Relaxed structures: amorphous Si57Ca17B14Ti12 oxide

A learned potential made each cell by melting and quenching, and DFT then relaxed it at 0 K.

A cell of the glass, with its volume free (B6Ca6O65Si21Ti4), relaxed in r2SCAN+rVV10:
102
Lattice="11.1136 0 0 0 11.1136 0 0 0 11.1136" pbc="T T T"
Si 2.026 2.915 0.077
O 8.428 2.735 0.269
O 0.605 2.142 0.49
O 3.072 1.759 0.576
Si 10.561 9.052 0.638
O 2.199 4.313 0.752
Ca 3.25 9.748 0.797
O 8.359 0.411 0.943
Si 4.6 1.573 1.083
O 10.343 4.243 1.084
B 8.402 1.821 1.379
O 6.786 6.602 1.424
O 4.752 8.296 1.466
O 0.775 9.596 1.461
O 4.766 0.077 1.569
Si 10.932 2.833 1.725
O 9.47 8.73 1.737
Ca 9.922 6.469 2.104
O 9.702 1.886 2.2
O 7.308 2.075 2.245
Si 5.376 7.023 2.187
O 4.978 2.62 2.305
O 4.509 5.769 2.558
O 0.985 7.172 2.558
B 6.262 2.717 2.744
Ca 2.425 5.333 2.658
Si 1.269 8.712 2.907
O 0.77 3.234 2.971
Ca 9.38 10.691 3.032
O 2.725 9.294 3.115
Ca 5.026 9.761 3.294
O 6.005 7.66 3.636
O 7.353 10.216 3.599
O 6.505 3.467 3.91
O 8.206 6.226 3.947
O 10.236 5.02 4.004
O 0.199 9.13 4.13
B 9.02 5.238 4.528
Ti 0.446 3.618 4.728
Si 6.821 6.773 4.697
B 7.091 10.956 4.661
O 7.726 1.053 4.892
O 1.69 5.047 5.029
O 3.99 3.664 5.07
Si 5.538 4.067 5.123
O 10.092 2.544 5.248
O 5.811 5.63 5.24
O 1.727 2.319 5.274
O 4.285 1.13 5.467
Ti 7.889 2.779 5.532
O 6.062 10.498 5.504
O 8.478 4.525 5.551
O 10.174 10.769 5.618
Si 10.949 9.328 5.715
Si 3.258 2.361 5.763
O 7.289 7.602 5.984
O 9.783 8.32 6.236
O 6.295 3.225 6.31
Si 5.134 0.228 6.549
Ti 10.165 1.233 6.546
Si 1.51 5.464 6.594
O 1.196 7.01 6.78
O 1.057 9.388 6.783
O 0.118 4.561 6.856
Si 8.497 7.757 7.038
O 8.49 1.961 7.228
O 4.049 10.442 7.279
O 3.291 2.405 7.379
B 1.566 8.173 7.535
O 2.598 4.893 7.649
O 6.125 0.83 7.691
O 8.937 6.352 7.739
O 0.167 1.202 7.797
O 2.954 8.198 7.854
O 7.905 8.732 8.195
Ti 10.179 5.15 8.26
Si 7.387 1.565 8.386
Si 3.048 3.564 8.475
Si 3.82 9.398 8.507
O 0.766 8.332 8.856
O 6.933 2.961 9.025
O 5.311 8.949 8.994
Ca 0.914 10.689 9.051
O 4.442 3.86 9.211
O 0.197 6.062 9.288
O 8.231 0.582 9.356
O 9.718 3.855 9.439
Si 6.814 8.574 9.413
O 1.993 2.986 9.55
B 0.288 7.372 9.676
O 2.979 10.101 9.689
O 6.793 7.034 9.896
Si 5.731 3.365 10.031
O 7.404 9.539 10.578
O 10.051 10.164 10.608
Si 8.464 10.757 10.658
O 5.499 2.036 10.912
O 6.156 4.642 10.906
O 10.938 7.683 10.938
Si 9.249 4.037 10.977
O 8.583 5.527 11.093
Si 7.012 5.982 11.088

A cell of the glass, with its volume free (B4Ca6O64Si21Ti5), relaxed in r2SCAN+rVV10:
100
Lattice="10.9393 0 0 0 10.9393 0 0 0 10.9393" pbc="T T T"
O 10.334 7.677 0.006
O 10.142 10.283 0.09
O 8.259 0.866 0.753
Ca 4.119 1.801 0.751
B 4.057 6.423 0.868
Si 6.789 8.524 0.89
Si 2.943 8.948 1.003
O 1.339 9.023 0.999
O 9.541 5.334 1.08
O 5.221 5.764 1.076
Si 9.503 3.686 1.168
Si 9.425 10.868 1.437
O 7.52 7.304 1.566
O 3.452 7.466 1.568
O 3.746 10.176 1.717
O 8.022 3.415 1.789
O 5.855 1.662 1.938
O 3.17 3.845 1.928
O 10.694 0.832 1.967
Ca 1.437 5.562 2.032
O 6.024 9.455 2.021
O 10.729 3.384 2.226
O 8.992 9.813 2.502
B 4.921 10.053 2.507
Si 7.073 2.333 2.663
Ca 6.718 5.548 2.74
Si 0.323 1.965 2.903
O 1.936 1.888 3.071
Ca 9.136 7.827 3.163
O 0.512 7.167 3.312
Si 2.821 3.255 3.362
O 8.127 1.42 3.521
O 6.513 3.406 3.781
O 4.717 10.424 3.808
O 1.641 4.264 3.984
O 2.368 9.043 3.95
O 10.631 1.841 4.397
O 7.523 6.823 4.414
Si 1.047 8.208 4.403
O 3.964 3.041 4.467
O 4.699 7.992 4.58
O 5.281 5.386 4.691
Si 3.832 9.336 4.659
Si 9.104 1.506 4.791
O 10.721 9.208 4.768
Si 5.385 3.795 4.932
B 1.217 4.617 5.245
Ti 6.098 7.12 5.425
O 10.835 4.646 5.552
O 9.021 0.133 5.65
O 8.585 2.654 5.83
O 1.365 7.494 5.83
O 2.191 4.983 6.136
Si 10.102 9.912 6.095
O 3.473 9.971 6.09
O 6.745 8.669 6.321
O 5.723 3.241 6.387
Ti 9.496 4.056 6.65
Si 2.135 6.495 6.799
O 0.342 10.605 6.947
O 3.672 6.958 6.957
O 9.289 8.866 6.988
Ca 6.976 1.351 7.118
O 8.333 5.294 7.176
O 5.915 6.278 7.186
O 4.833 0.922 7.467
Si 3.899 10.578 7.515
B 4.644 6.184 7.556
Si 7.742 8.854 7.561
Ca 3.949 2.946 7.807
O 10.129 3.253 8.095
O 1.416 6.338 8.223
O 2.519 0.167 8.284
O 4.655 9.366 8.314
O 7.456 10.246 8.353
Si 0.927 10.794 8.446
O 4.189 5.266 8.517
Si 7.938 6.006 8.607
O 7.734 7.598 8.586
O 8.378 1.539 9.076
O 2.143 3.542 9.078
O 0.148 1.093 9.164
Si 9.859 2.167 9.298
O 0.758 9.401 9.282
O 9.358 5.765 9.403
Ti 2.105 5.185 9.476
O 6.847 5.223 9.521
Si 4.861 9.415 9.907
O 4.928 3.223 10.136
Ti 7.456 0.086 10.171
Ti 5.195 4.92 10.186
O 5.548 10.867 10.333
O 3.327 9.195 10.399
O 9.891 2.992 10.708
Si 10.19 6.097 10.704
O 5.623 8.178 10.664
O 0.746 5.459 10.76
O 3.371 5.871 10.756
Si 0.188 9.076 10.767
O 7.76 9.418 10.881

A cell of the glass, with its volume free (B6Ca6O63Si20Ti4), relaxed in r2SCAN+rVV10:
99
Lattice="10.9885 0 0 0 10.9885 0 0 0 10.9885" pbc="T T T"
O 7.152 7.309 0.199
O 5.516 10.87 0.232
Si 1.299 4.432 0.5
Ca 5.285 8.414 0.717
O 0.458 3.07 0.79
O 2.878 4.203 0.762
Si 1.54 9.689 1.035
O 0.159 10.483 1.009
O 4.379 2.125 1.083
B 8.146 7.471 1.088
O 8.875 8.685 1.107
O 6.581 4.689 1.265
O 1.405 8.123 1.375
Si 5.38 0.94 1.481
O 0.824 5.628 1.469
Si 3.537 3.254 1.909
B 8.094 9.529 1.885
O 2.458 10.663 1.977
O 8.681 10.787 2.01
O 6.779 1.557 2.082
O 8.425 6.593 2.103
O 4.882 6.578 2.249
Ca 0.639 1.448 2.264
Si 1.096 6.922 2.373
O 6.912 9.172 2.401
Si 5.78 5.178 2.614
O 3.916 8.853 2.581
O 4.76 0.074 2.691
Si 7.999 0.956 2.947
O 2.403 2.703 2.893
O 4.556 4.1 2.852
B 3.534 10.307 2.865
O 10.76 7.067 3.273
Si 3.919 7.377 3.326
O 2.412 6.679 3.363
O 9.258 1.827 3.461
Si 9.247 6.472 3.476
O 9.446 4.95 3.921
O 6.591 5.423 3.936
O 1.011 9.146 3.919
O 7.358 0.24 4.319
Ca 5.631 9.603 4.318
O 3.26 10.465 4.295
O 0.919 0.763 4.605
Si 1.685 10.317 4.707
Ca 2.253 3.969 4.759
O 8.817 7.375 4.786
O 4.576 7.565 4.766
O 0.028 3.117 4.914
Ti 10.22 1.422 5.077
B 8.236 10.449 5.09
O 9.547 10.612 5.06
Si 10.281 4.534 5.258
Ca 0.709 7.671 5.511
O 0.532 5.49 5.584
O 7.62 9.422 5.794
Ca 5.808 5.982 5.932
O 4.084 4.502 6.005
Si 8.492 8.063 6.215
O 1.669 9.799 6.287
O 9.136 4.364 6.411
O 9.429 1.782 6.674
O 9.931 8.401 6.966
O 2.34 2.938 7.089
O 7.536 7.197 7.141
B 2.414 10.279 7.339
Si 8.833 3.117 7.413
Si 3.647 3.891 7.407
O 2.61 0.624 7.472
O 7.237 2.902 7.609
B 1.994 1.798 7.817
O 4.704 2.911 8.133
O 2.981 9.336 8.143
O 5.392 6.694 8.294
O 3.241 5.094 8.421
Si 10.26 8.499 8.622
Si 6.127 2.407 8.69
O 6.086 0.781 8.791
O 1.1 1.86 8.82
O 9.551 3.398 8.814
O 0.82 7.935 8.805
Ti 7.203 7.208 9.125
Si 4.201 6.122 9.209
O 10.348 10.001 9.202
O 9.024 7.704 9.272
Si 2.268 8.513 9.344
O 6.169 9.032 9.455
O 7.366 5.433 9.607
Ti 10.951 2.888 9.834
O 3.27 7.328 9.836
Si 6.431 10.577 9.85
O 0.864 4.552 9.935
O 6.377 3.096 10.143
O 7.932 10.74 10.347
O 4.912 5.395 10.47
O 2.213 9.597 10.543
O 9.959 1.465 10.638
Si 6.365 4.658 10.649
Ti 9.691 10.762 10.763

A cell of the glass, with its volume free (B4Ca7O63Si21Ti4), relaxed in r2SCAN+rVV10:
99
Lattice="10.9471 0 0 0 10.9471 0 0 0 10.9471" pbc="T T T"
O 7.377 9.218 0.147
O 2.235 9.845 0.079
Si 0.764 5.387 0.182
B 7.903 0.908 0.431
O 7.108 4.892 0.378
O 4.732 9.569 0.423
O 4.836 2.238 0.483
Si 5.979 8.555 0.634
O 0.63 3.888 0.705
Si 8.941 9.225 0.728
O 2.31 1.796 0.869
O 8.93 0.031 1.113
O 1.194 6.517 1.278
Si 3.233 9.528 1.266
O 7.138 1.557 1.368
O 9.818 2.15 1.623
O 3.112 7.936 1.631
B 9.835 0.828 1.883
O 9.26 8.313 1.959
Si 10.797 3.426 2.078
O 3.307 5.553 2.104
B 2.394 6.771 2.073
Ti 5.554 2.03 2.215
O 6.123 8.314 2.203
O 3.214 10.618 2.475
Ti 2.326 1.579 2.694
O 9.954 4.644 2.663
Ca 7.729 5.037 2.704
O 10.604 0.174 2.754
O 5.97 3.638 2.78
O 0.967 2.766 3.04
O 3.74 2.671 3.076
Ti 4.324 4.698 3.255
O 5.734 6.033 3.348
Ca 10.297 6.916 3.351
O 5.578 0.644 3.535
O 1.87 6.95 3.456
Si 5.747 7.635 3.602
O 4.239 8.05 4.097
O 0.319 9.15 4.196
O 1.669 0.566 4.307
Si 0.205 10.83 4.263
O 8.38 6.323 4.589
Si 3.061 7.004 4.561
O 6.68 8.232 4.747
B 5.986 0.92 4.78
O 3.607 5.501 4.781
Ca 3.589 10.325 4.952
O 6.463 2.167 5.132
O 10.006 0.424 5.305
Si 0.917 8.509 5.583
Si 7.618 7.244 5.695
O 2.454 7.983 5.722
O 0.022 7.186 5.816
O 5.769 10.921 5.757
O 1.04 9.937 6.315
O 10.129 4.713 6.462
Si 6.375 2.927 6.556
O 5.271 4.073 6.639
O 6.41 6.439 6.594
O 8.44 8.094 6.739
Si 9.474 0.629 6.834
O 7.762 3.681 6.797
Si 0.063 5.991 6.941
O 7.936 0.214 7.009
O 3.549 0.455 7.015
O 1.544 5.504 7.186
Si 6.322 0.207 7.308
O 9.765 2.158 7.291
Si 9.266 3.683 7.347
Si 5.489 5.477 7.46
O 2.719 3.12 7.601
O 6.074 1.811 7.726
Si 2.792 1.544 7.91
O 4.024 5.945 7.947
Si 0.832 10.369 7.888
O 10.143 10.516 7.894
O 1.274 0.954 8.116
O 10.341 6.631 8.288
O 5.937 10.037 8.347
Ti 2.684 4.782 8.483
Ca 8.236 9.142 8.631
O 1.594 9.197 8.612
O 9.196 4.308 8.874
O 6.167 5.072 8.937
Ca 3.755 9.948 9.187
O 3.459 1.312 9.433
Si 9.429 5.861 9.38
O 8.047 6.701 9.556
O 1.602 5.698 9.796
O 7.86 1.049 10.087
Ca 6.612 2.915 10.089
O 3.272 3.812 10.065
Si 6.719 5.963 10.22
Ca 0.882 8.206 10.424
O 9.822 9.1 10.359
Si 3.365 2.347 10.715
O 5.76 7.201 10.684
O 10.186 5.919 10.793

A cell of the glass, with its volume free (B6Ca6O63Si20Ti4), relaxed in r2SCAN+rVV10:
99
Lattice="10.9999 0 0 0 10.9999 0 0 0 10.9999" pbc="T T T"
Si 10.913 6.849 0.078
O 0.842 0.786 0.253
O 2.963 5.297 0.29
O 1.547 3.427 0.427
O 6.228 0.235 0.491
B 5.609 4.69 0.813
Ti 6.079 9.644 0.908
O 5.158 6.056 1.184
O 3.115 7.777 1.255
Si 3.549 6.265 1.424
O 9.344 3.04 1.624
O 5.318 3.666 1.61
Si 1.509 0.476 1.704
Ca 7.156 2.077 1.664
O 0.301 6.933 1.668
O 2.951 1.202 1.918
O 1.714 9.89 1.946
Ca 3.111 3.408 2.193
Si 3.01 9.01 2.29
O 7.309 9.287 2.28
O 4.399 9.843 2.254
O 0.387 0.96 2.735
O 2.977 5.791 2.93
Si 9.473 3.784 3.002
O 9.593 5.393 3.036
Si 10.459 6.75 3.031
O 5.947 0.901 3.208
Ti 4.294 0.651 3.266
O 9.424 7.95 3.326
Si 8.003 8.709 3.59
O 8.014 3.397 3.692
O 2.782 8.294 3.741
O 10.764 3.24 3.888
Si 0.019 1.658 4.119
O 3.916 2.388 4.148
O 0.664 6.65 4.143
Si 2.263 6.8 4.077
O 6.918 7.685 4.279
O 3.097 10.869 4.581
O 9.67 1.02 4.692
O 8.295 9.821 4.717
O 1.277 1.471 5.143
Si 7.508 3.71 5.198
O 7.074 5.263 5.287
O 4.357 4.579 5.394
B 2.195 0.402 5.475
O 6.209 2.817 5.546
Si 4.582 2.964 5.501
O 2.818 6.581 5.581
Si 6.839 6.801 5.604
Si 8.952 10.934 5.649
O 8.805 3.477 6.121
O 5.595 0.102 6.297
Si 4.085 5.868 6.281
O 5.321 6.946 6.274
Ca 4.011 9.661 6.419
O 7.923 0.65 6.637
O 10.154 10.331 6.568
O 2.181 0.004 6.741
O 7.872 7.333 6.725
B 6.576 0.746 6.927
O 3.829 2.459 6.861
Ca 1.194 2.133 7.431
O 9.464 5.694 7.426
Si 9.159 4.076 7.603
B 8.573 6.667 7.709
O 3.8 5.425 7.829
O 6.276 1.576 8.035
O 1.59 6.209 8.018
O 0.465 8.596 8
Si 10.507 9.902 8.07
O 10.365 3.241 8.231
O 7.702 4.108 8.343
Ti 4.362 1.488 8.448
B 2.539 5.306 8.404
O 3.09 8.287 8.536
O 4.401 10.553 8.632
Si 1.555 7.663 8.724
O 0.283 0.12 8.833
O 9.144 9.559 8.876
O 8.258 7.065 9.002
O 2.459 1.456 9.147
O 2.242 4.308 9.273
Ti 6.721 3.017 9.462
Si 3.738 9.436 9.572
O 4.836 2.556 9.736
Si 1.542 0.358 9.859
Si 8.643 8.409 9.903
Ca 6.027 6.84 9.993
O 1.229 7.435 10.274
O 2.402 10.049 10.258
O 7.89 2.314 10.455
Ca 10.281 3.25 10.639
O 6.27 4.678 10.618
O 10.451 5.432 10.607
O 4.783 8.753 10.563
B 2.167 4.301 10.67
O 7.264 8.661 10.654
O 9.817 8.055 10.919
